Relaxed structures: Pm-3m KMgF3(100) on Pnma Sb2Se3(100)

3 cells of KMgF3(100) on 1 of Sb2Se3(100), with [010] along [010]; the film is strained by +1.1% and −1.8% in the plane and +0.4% along its normal. The learned potential PET-MAD placed the film on the substrate, for up to three pairs of terminations. DFT then relaxed up to 6 Å on each side of the interface, with the rest of the substrate held and the rest of the film rigid, and the same atoms of each slab alone.

The interface (45 F, 15 K, 15 Mg, 16 Sb and 24 Se atoms), relaxed in r2SCAN+rVV10:
115
Lattice="3.9915 0 0 0 11.6356 0 0 0 57.6" pbc="T T F"
Se 0.994 2.22 7.002
Se 2.988 5.281 7.819
Sb 2.986 0.526 7.874
Se 0.998 10.084 8.998
Sb 0.992 4.043 9.064
Sb 2.988 7.879 9.98
Se 2.992 1.492 10.252
Se 0.994 6.416 11.083
Sb 0.993 11.212 11.326
Se 2.994 9.385 12.151
Se 0.998 3.567 13.106
Sb 2.994 5.378 13.885
Se 2.994 0.633 14.097
Se 0.998 7.304 14.987
Sb 0.998 1.996 15.267
Sb 2.994 9.64 15.987
Se 2.994 4.331 16.267
Se 0.998 11.002 17.157
Sb 0.998 6.258 17.369
Se 2.994 8.068 18.148
Se 0.998 2.251 19.102
Sb 2.994 0.44 19.882
Se 2.994 5.184 20.094
Se 0.998 10.149 20.983
Sb 0.998 3.822 21.264
Sb 2.994 7.814 21.983
Se 2.994 1.487 22.264
Se 0.998 6.451 23.153
Sb 0.998 11.196 23.365
Se 2.994 9.385 24.144
Se 1.008 3.546 25.04
Sb 3.006 5.415 25.888
Se 3.003 0.666 26.101
Se 1.008 7.208 26.982
Sb 1.007 2.187 27.264
Sb 3.002 10.086 27.831
Se 3.005 4.213 28.199
Se 1.007 11.082 29.276
Sb 1.007 6.401 29.448
Se 3.003 8.109 30.003
F 3.004 5.917 32.541
F 3.004 2.064 32.569
F 1.008 4.003 32.641
F 1.008 0.141 32.703
Mg 3.004 3.989 32.748
F 1.008 7.849 32.731
F 3.004 9.842 32.744
Mg 3.004 0.135 32.782
Mg 3.004 7.887 32.756
F 3.005 0.173 34.722
K 1.009 2.064 34.658
F 3.005 3.998 34.691
K 1.009 5.938 34.651
F 3.005 7.833 34.708
K 1.008 9.815 34.658
F 1.009 0.122 36.692
Mg 3.005 0.124 36.7
F 3.005 2.066 36.694
F 1.009 3.999 36.673
Mg 3.005 4 36.696
F 3.005 5.934 36.689
F 1.009 7.875 36.688
Mg 3.005 7.874 36.693
F 3.005 9.817 36.67
F 3.005 0.121 38.68
K 1.009 2.06 38.68
F 3.005 3.999 38.68
K 1.009 5.939 38.68
F 3.005 7.878 38.68
K 1.009 9.817 38.68
F 1.009 0.121 40.664
Mg 3.005 0.121 40.664
F 3.005 2.06 40.664
F 1.009 3.999 40.664
Mg 3.005 3.999 40.664
F 3.005 5.939 40.664
F 1.009 7.878 40.664
Mg 3.005 7.878 40.664
F 3.005 9.817 40.664
F 3.005 0.121 42.647
K 1.009 2.06 42.647
F 3.005 3.999 42.647
K 1.009 5.939 42.647
F 3.005 7.878 42.647
K 1.009 9.817 42.647
F 1.009 0.121 44.631
Mg 3.005 0.121 44.631
F 3.005 2.06 44.631
F 1.009 3.999 44.631
Mg 3.005 3.999 44.631
F 3.005 5.939 44.631
F 1.009 7.878 44.631
Mg 3.005 7.878 44.631
F 3.005 9.817 44.631
F 3.003 0.12 46.622
K 1.006 2.055 46.611
F 3.003 3.999 46.622
K 1.006 5.934 46.611
F 3.003 7.877 46.622
K 1.006 9.813 46.611
F 1.007 0.121 48.605
Mg 3.002 0.12 48.618
F 3.003 2.06 48.602
F 1.007 4 48.605
Mg 3.002 3.999 48.618
F 3.003 5.939 48.602
F 1.007 7.879 48.605
Mg 3.002 7.878 48.618
F 3.003 9.817 48.602
K 1.009 2.06 50.536
K 1.009 5.938 50.536
K 1.009 9.817 50.536
F 3.002 0.122 50.602
F 3.002 4 50.602
F 3.002 7.879 50.602

The strained slab of Pm-3m KMgF3(100) alone (45 F, 15 K and 15 Mg atoms), relaxed in r2SCAN+rVV10:
75
Lattice="3.9915 0 0 0 11.6356 0 0 0 32" pbc="T T F"
F 3.002 2.057 7.006
F 3.002 5.936 7.006
F 3.002 9.814 7.005
F 1.01 0.117 7.082
F 1.008 3.996 7.087
F 1.009 7.874 7.082
Mg 3.006 0.118 7.16
Mg 3.003 3.996 7.162
Mg 3.006 7.874 7.161
K 1.013 2.055 9.049
K 1.011 5.935 9.049
K 1.012 9.81 9.044
F 3.005 0.116 9.102
F 3.004 3.996 9.104
F 3.005 7.873 9.103
F 1.011 0.117 11.081
Mg 3.008 0.117 11.089
F 3.005 2.056 11.08
F 1.01 3.996 11.082
Mg 3.007 3.996 11.09
F 3.005 5.935 11.081
F 1.01 7.873 11.082
Mg 3.007 7.875 11.091
F 3.005 9.813 11.08
F 3.007 0.117 13.074
K 1.011 2.056 13.074
F 3.007 3.995 13.074
K 1.011 5.934 13.074
F 3.007 7.874 13.074
K 1.011 9.813 13.074
F 1.011 0.117 15.057
Mg 3.007 0.117 15.057
F 3.007 2.056 15.057
F 1.011 3.995 15.057
Mg 3.007 3.995 15.057
F 3.007 5.934 15.057
F 1.011 7.874 15.057
Mg 3.007 7.874 15.057
F 3.007 9.813 15.057
F 3.007 0.117 17.041
K 1.011 2.056 17.041
F 3.007 3.995 17.041
K 1.011 5.934 17.041
F 3.007 7.874 17.041
K 1.011 9.813 17.041
F 1.011 0.117 19.024
Mg 3.007 0.117 19.024
F 3.007 2.056 19.024
F 1.011 3.995 19.024
Mg 3.007 3.995 19.024
F 3.007 5.934 19.024
F 1.011 7.874 19.024
Mg 3.007 7.874 19.024
F 3.007 9.813 19.024
F 3.005 0.116 21.015
K 1.008 2.051 21.005
F 3.005 3.995 21.015
K 1.008 5.93 21.005
F 3.005 7.873 21.015
K 1.008 9.808 21.005
F 1.009 0.117 22.998
Mg 3.004 0.116 23.011
F 3.006 2.056 22.995
F 1.009 3.996 22.998
Mg 3.004 3.995 23.011
F 3.006 5.934 22.995
F 1.009 7.874 22.998
Mg 3.004 7.873 23.011
F 3.006 9.813 22.995
K 1.011 2.055 24.93
K 1.011 5.934 24.93
K 1.011 9.813 24.93
F 3.004 0.117 24.995
F 3.004 3.996 24.995
F 3.004 7.875 24.995

The interface (45 F, 15 K, 15 Mg, 16 Sb and 24 Se atoms), relaxed in r2SCAN+rVV10:
115
Lattice="3.9915 0 0 0 11.6356 0 0 0 57.6" pbc="T T F"
Se 0.994 2.22 6.873
Sb 2.986 0.526 7.745
Se 2.988 5.281 7.69
Sb 0.992 4.043 8.934
Se 0.998 10.084 8.869
Sb 2.988 7.879 9.851
Se 2.992 1.492 10.123
Se 0.994 6.416 10.954
Sb 0.993 11.212 11.197
Se 2.994 9.385 12.022
Se 0.998 3.567 12.977
Sb 2.994 5.378 13.756
Se 2.994 0.633 13.968
Se 0.998 7.304 14.858
Sb 0.998 1.996 15.138
Sb 2.994 9.64 15.857
Se 2.994 4.331 16.138
Se 0.998 11.002 17.027
Sb 0.998 6.258 17.24
Se 2.994 8.068 18.019
Se 0.998 2.251 18.973
Sb 2.994 0.44 19.753
Se 2.994 5.184 19.965
Se 0.998 10.149 20.854
Sb 0.998 3.822 21.135
Sb 2.994 7.814 21.854
Se 2.994 1.487 22.134
Se 0.998 6.451 23.024
Sb 0.998 11.196 23.236
Se 2.994 9.385 24.015
Se 1.026 3.561 24.956
Sb 3.026 5.395 25.757
Se 3.02 0.617 25.991
Se 1.026 7.288 26.865
Sb 1.024 2.026 27.11
Sb 3.023 9.796 27.996
Se 3.023 4.308 28.114
Sb 1.025 6.287 29.231
Se 1.027 11.066 29.228
Se 3.023 8.041 30.029
F 3.052 2.357 32.719
F 3.053 6.194 32.688
K 1.056 0.4 32.765
K 1.057 4.261 32.798
K 1.052 8.232 32.835
F 3.051 10.139 32.755
F 3.052 0.42 34.745
F 1.057 2.356 34.72
Mg 3.052 2.351 34.697
F 3.052 4.292 34.723
F 1.056 6.233 34.699
Mg 3.052 6.229 34.681
F 3.051 8.17 34.716
F 1.056 10.115 34.748
Mg 3.051 10.12 34.717
K 1.057 0.42 36.713
F 3.053 2.361 36.704
K 1.057 4.294 36.709
F 3.052 6.234 36.695
K 1.056 8.168 36.713
F 3.052 10.105 36.71
F 3.052 0.415 38.694
F 1.057 2.355 38.694
Mg 3.052 2.355 38.694
F 3.052 4.294 38.694
F 1.057 6.233 38.694
Mg 3.052 6.233 38.694
F 3.052 8.172 38.694
F 1.057 10.112 38.694
Mg 3.052 10.112 38.694
K 1.057 0.415 40.677
F 3.052 2.355 40.677
K 1.057 4.294 40.677
F 3.052 6.233 40.677
K 1.057 8.172 40.677
F 3.052 10.112 40.677
F 3.052 0.415 42.661
F 1.057 2.355 42.661
Mg 3.052 2.355 42.661
F 3.052 4.294 42.661
F 1.057 6.233 42.661
Mg 3.052 6.233 42.661
F 3.052 8.172 42.661
F 1.057 10.112 42.661
Mg 3.052 10.112 42.661
K 1.057 0.415 44.644
F 3.052 2.355 44.644
K 1.057 4.294 44.644
F 3.052 6.233 44.644
K 1.057 8.172 44.644
F 3.052 10.112 44.644
F 3.049 0.416 46.637
F 1.055 2.354 46.635
Mg 3.053 2.356 46.628
F 3.049 4.295 46.637
F 1.055 6.233 46.635
Mg 3.053 6.235 46.628
F 3.049 8.173 46.637
F 1.055 10.112 46.635
Mg 3.053 10.113 46.628
F 3.052 2.354 48.613
F 3.052 6.233 48.613
F 3.052 10.112 48.613
K 1.054 0.414 48.663
K 1.054 4.293 48.663
K 1.054 8.171 48.663
F 1.055 2.355 50.623
Mg 3.05 2.356 50.555
F 1.055 6.234 50.623
Mg 3.05 6.234 50.555
F 1.055 10.112 50.623
Mg 3.05 10.113 50.555
F 3.045 0.416 50.713
F 3.045 4.294 50.713
F 3.045 8.173 50.713

The strained slab of Pm-3m KMgF3(100) alone (45 F, 15 K and 15 Mg atoms), relaxed in r2SCAN+rVV10:
75
Lattice="3.9915 0 0 0 11.6356 0 0 0 32" pbc="T T F"
F 3.055 2.351 7.006
F 3.055 6.23 7.006
F 3.056 10.109 7.006
K 1.061 0.411 7.078
K 1.061 4.291 7.077
K 1.062 8.171 7.078
F 3.056 0.412 9.008
F 1.06 2.351 9.003
Mg 3.056 2.352 8.982
F 3.056 4.291 9.006
F 1.06 6.23 9.003
Mg 3.056 6.23 8.982
F 3.056 8.169 9.007
F 1.06 10.108 9.003
Mg 3.056 10.108 8.983
K 1.062 0.412 10.995
F 3.056 2.352 10.985
K 1.061 4.29 10.995
F 3.056 6.23 10.984
K 1.062 8.167 10.996
F 3.056 10.108 10.985
F 3.057 0.412 12.975
F 1.061 2.351 12.975
Mg 3.057 2.351 12.975
F 3.057 4.291 12.975
F 1.061 6.23 12.975
Mg 3.057 6.23 12.975
F 3.057 8.169 12.975
F 1.061 10.108 12.975
Mg 3.057 10.108 12.975
K 1.061 0.412 14.959
F 3.057 2.351 14.959
K 1.061 4.291 14.959
F 3.057 6.23 14.959
K 1.061 8.169 14.959
F 3.057 10.108 14.959
F 3.057 0.412 16.942
F 1.061 2.351 16.942
Mg 3.057 2.351 16.942
F 3.057 4.291 16.942
F 1.061 6.23 16.942
Mg 3.057 6.23 16.942
F 3.057 8.169 16.942
F 1.061 10.108 16.942
Mg 3.057 10.108 16.942
K 1.061 0.412 18.926
F 3.057 2.351 18.926
K 1.061 4.291 18.926
F 3.057 6.23 18.926
K 1.061 8.169 18.926
F 3.057 10.108 18.926
F 3.054 0.413 20.918
F 1.06 2.351 20.917
Mg 3.058 2.353 20.91
F 3.054 4.292 20.918
F 1.06 6.23 20.917
Mg 3.058 6.231 20.91
F 3.054 8.17 20.918
F 1.06 10.108 20.917
Mg 3.058 10.11 20.91
K 1.058 0.411 22.945
F 3.056 2.351 22.895
K 1.058 4.289 22.945
F 3.056 6.23 22.895
K 1.058 8.168 22.945
F 3.056 10.108 22.895
Mg 3.054 2.352 24.837
Mg 3.054 6.231 24.837
Mg 3.054 10.109 24.837
F 1.059 2.352 24.905
F 1.059 6.23 24.905
F 1.059 10.109 24.905
F 3.049 0.412 24.995
F 3.049 4.291 24.995
F 3.049 8.169 24.995
